Relaxed structures: Fm-3m Ag(111) on F-43m GaSb(111)B

9 cells of Ag(111) on 4 of GaSb(111)B, with [1-10] along [10-1]; the film is strained by −0.2% and −0.2% in the plane and +0.3% along its normal. The learned potential PET-MAD placed the film on the substrate, for up to three pairs of terminations. DFT then relaxed up to 6 Å on each side of the interface, with the rest of the substrate held and the rest of the film rigid, and the same atoms of each slab alone.

The interface (Ag45Ga28Sb28), relaxed in r2SCAN+rVV10:
101
Lattice="8.6404 0 0 4.3202 7.4828 0 0 0 48" pbc="T T F"
Sb 4.318 0.326 7.304
Ga 8.636 2.682 7.256
Sb 2.438 3.577 7.297
Sb 6.2 3.583 7.3
Ga 6.646 6.14 7.256
Ga 10.627 6.137 7.255
Sb 12.957 7.48 7.393
Ga 4.323 0.011 9.976
Ga 2.167 3.743 9.971
Ga 6.475 3.743 9.972
Ga 0.002 0.004 10.079
Sb 2.172 1.258 10.926
Sb 6.473 1.259 10.927
Sb 4.321 4.982 10.926
Sb 8.641 4.994 10.896
Ga 2.16 1.247 13.556
Ga 6.48 1.247 13.556
Ga 4.32 4.989 13.556
Ga 8.64 4.989 13.556
Sb 4.32 2.494 14.438
Sb 8.64 2.494 14.438
Sb 6.48 6.236 14.438
Sb 10.801 6.236 14.438
Ga 4.32 2.494 17.083
Ga 8.64 2.494 17.083
Ga 6.48 6.236 17.083
Ga 10.801 6.236 17.083
Sb 0 0 17.965
Sb 4.32 0 17.965
Sb 2.16 3.741 17.965
Sb 6.48 3.741 17.965
Ga 0 0 20.611
Ga 4.32 0 20.611
Ga 2.16 3.741 20.611
Ga 6.48 3.741 20.611
Sb 2.16 1.247 21.493
Sb 6.48 1.247 21.493
Sb 4.32 4.989 21.493
Sb 8.64 4.989 21.493
Ga 2.16 1.247 24.138
Ga 6.48 1.247 24.138
Ga 4.32 4.989 24.138
Ga 8.64 4.989 24.138
Sb 8.642 2.495 24.905
Sb 4.322 2.495 25.05
Sb 6.486 6.239 25.039
Sb 10.803 6.236 25.05
Ga 8.634 2.491 27.494
Ga 4.327 2.454 27.721
Ga 6.539 6.268 27.698
Ga 10.771 6.259 27.721
Sb 8.676 0.12 28.675
Sb 6.602 3.712 28.675
Sb 10.703 3.683 28.695
Sb 4.345 0.013 28.834
Ga 4.348 5.005 29.493
Ag 1.455 1.67 31.263
Ag 4.335 1.662 31.308
Ag 7.219 1.673 31.281
Ag 8.654 4.167 31.264
Ag 7.213 6.659 31.314
Ag 10.088 6.665 31.308
Ag 2.84 4.134 31.444
Ag 5.831 4.117 31.44
Ag 4.322 6.732 31.441
Ag 2.893 0.85 33.673
Ag 5.799 0.853 33.673
Ag 8.67 0.871 33.706
Ag 4.344 3.316 33.706
Ag 7.25 3.329 33.706
Ag 10.078 3.323 33.712
Ag 5.801 5.842 33.706
Ag 8.663 5.82 33.673
Ag 11.525 5.844 33.706
Ag 1.487 0.025 36.034
Ag 4.367 0.025 36.034
Ag 7.247 0.025 36.034
Ag 2.927 2.52 36.034
Ag 5.807 2.52 36.034
Ag 8.687 2.52 36.034
Ag 4.367 5.014 36.034
Ag 7.247 5.014 36.034
Ag 10.127 5.014 36.034
Ag 1.488 1.684 38.39
Ag 4.368 1.684 38.39
Ag 7.248 1.684 38.39
Ag 2.928 4.179 38.39
Ag 5.808 4.179 38.39
Ag 8.688 4.179 38.39
Ag 4.368 6.673 38.39
Ag 7.248 6.673 38.39
Ag 10.129 6.673 38.39
Ag 2.928 0.856 40.756
Ag 5.809 0.856 40.756
Ag 8.689 0.856 40.756
Ag 4.368 3.35 40.756
Ag 7.249 3.35 40.756
Ag 10.129 3.35 40.756
Ag 5.809 5.844 40.756
Ag 8.689 5.844 40.756
Ag 11.569 5.844 40.756

The strained slab of Fm-3m Ag(111) alone (Ag45), relaxed in r2SCAN+rVV10:
45
Lattice="8.6404 0 0 4.3202 7.4828 0 0 0 23.04" pbc="T T F"
Ag 1.468 1.677 6.801
Ag 4.348 1.679 6.801
Ag 7.229 1.674 6.798
Ag 2.908 4.17 6.799
Ag 5.79 4.17 6.803
Ag 8.668 4.17 6.799
Ag 4.349 6.665 6.801
Ag 7.227 6.668 6.803
Ag 10.105 6.667 6.799
Ag 2.914 0.844 9.168
Ag 5.79 0.842 9.168
Ag 8.674 0.843 9.168
Ag 4.35 3.339 9.169
Ag 7.232 3.333 9.169
Ag 10.114 3.337 9.168
Ag 5.793 5.832 9.17
Ag 8.67 5.83 9.169
Ag 11.553 5.834 9.167
Ag 1.471 0.012 11.521
Ag 4.351 0.012 11.521
Ag 7.231 0.012 11.521
Ag 2.911 2.506 11.521
Ag 5.791 2.506 11.521
Ag 8.671 2.506 11.521
Ag 4.351 5 11.521
Ag 7.231 5 11.521
Ag 10.111 5 11.521
Ag 1.472 1.671 13.877
Ag 4.352 1.671 13.877
Ag 7.232 1.671 13.877
Ag 2.912 4.165 13.877
Ag 5.792 4.165 13.877
Ag 8.672 4.165 13.877
Ag 4.352 6.659 13.877
Ag 7.232 6.659 13.877
Ag 10.112 6.659 13.877
Ag 2.912 0.842 16.242
Ag 5.792 0.842 16.242
Ag 8.672 0.842 16.242
Ag 4.352 3.336 16.242
Ag 7.232 3.336 16.242
Ag 10.112 3.336 16.242
Ag 5.792 5.831 16.242
Ag 8.672 5.831 16.242
Ag 11.553 5.831 16.242

The interface (Ag45Ga28Sb28), relaxed in r2SCAN+rVV10:
101
Lattice="8.6404 0 0 4.3202 7.4828 0 0 0 50.4" pbc="T T F"
Sb 6.478 1.235 7.484
Ga 4.654 0.198 9.385
Ga 8.288 0.194 9.392
Ga 6.475 3.336 9.384
Ga 10.794 3.743 9.932
Sb 2.151 1.15 10.135
Sb 4.403 5.038 10.135
Sb 8.547 5.038 10.133
Sb 6.47 1.244 10.957
Ga 2.161 1.214 12.897
Ga 4.349 5.005 12.9
Ga 8.612 5.005 12.898
Ga 6.483 1.248 13.477
Sb 4.32 2.494 13.913
Sb 8.64 2.494 13.913
Sb 6.48 6.236 13.913
Sb 10.801 6.236 13.913
Ga 4.32 2.494 16.558
Ga 8.64 2.494 16.558
Ga 6.48 6.236 16.558
Ga 10.801 6.236 16.558
Sb 0 0 17.44
Sb 4.32 0 17.44
Sb 2.16 3.741 17.44
Sb 6.48 3.741 17.44
Ga 0 0 20.086
Ga 4.32 0 20.086
Ga 2.16 3.741 20.086
Ga 6.48 3.741 20.086
Sb 2.16 1.247 20.968
Sb 6.48 1.247 20.968
Sb 4.32 4.989 20.968
Sb 8.64 4.989 20.968
Ga 2.16 1.247 23.613
Ga 6.48 1.247 23.613
Ga 4.32 4.989 23.613
Ga 8.64 4.989 23.613
Sb 4.32 2.494 24.495
Sb 8.64 2.494 24.495
Sb 6.48 6.236 24.495
Sb 10.801 6.236 24.495
Ga 4.276 2.463 27.119
Ga 8.665 2.465 27.128
Ga 6.471 6.264 27.126
Ga 10.813 6.237 27.264
Sb 6.468 3.729 27.849
Sb 4.266 0.015 28.108
Sb 2.152 3.678 28.108
Sb 0.058 0.027 28.162
Ga 6.476 3.732 30.469
Ga 3.908 0.258 30.824
Ga 2.189 3.221 30.825
Ga 0.46 0.251 30.894
Sb 6.484 1.159 31.115
Sb 4.246 5.016 31.113
Sb 8.704 5.007 31.131
Ag 2.19 1.238 32.586
Ag 6.495 3.72 33.332
Ag 10.806 6.209 33.405
Ag 4.997 1.217 33.485
Ag 7.982 1.236 33.481
Ag 3.581 3.674 33.481
Ag 9.39 3.679 33.496
Ag 5.089 6.25 33.483
Ag 7.906 6.249 33.502
Ag 0.777 0.416 35.751
Ag 3.606 0.414 35.772
Ag 6.507 0.385 35.785
Ag 2.189 2.868 35.768
Ag 5.083 2.902 35.788
Ag 7.938 2.896 35.795
Ag 3.615 5.393 35.785
Ag 6.504 5.377 35.796
Ag 9.406 5.398 35.795
Ag 3.65 2.075 38.124
Ag 6.53 2.075 38.124
Ag 9.41 2.075 38.124
Ag 5.09 4.569 38.124
Ag 7.97 4.569 38.124
Ag 10.85 4.569 38.124
Ag 6.53 7.063 38.124
Ag 9.41 7.063 38.124
Ag 12.29 7.063 38.124
Ag 2.211 1.239 40.48
Ag 5.091 1.239 40.48
Ag 7.971 1.239 40.48
Ag 3.651 3.734 40.48
Ag 6.531 3.734 40.48
Ag 9.411 3.734 40.48
Ag 5.091 6.228 40.48
Ag 7.971 6.228 40.48
Ag 10.851 6.228 40.48
Ag 0.771 0.411 42.846
Ag 3.651 0.411 42.846
Ag 6.531 0.411 42.846
Ag 2.211 2.905 42.846
Ag 5.091 2.905 42.846
Ag 7.971 2.905 42.846
Ag 3.651 5.399 42.846
Ag 6.531 5.399 42.846
Ag 9.411 5.399 42.846
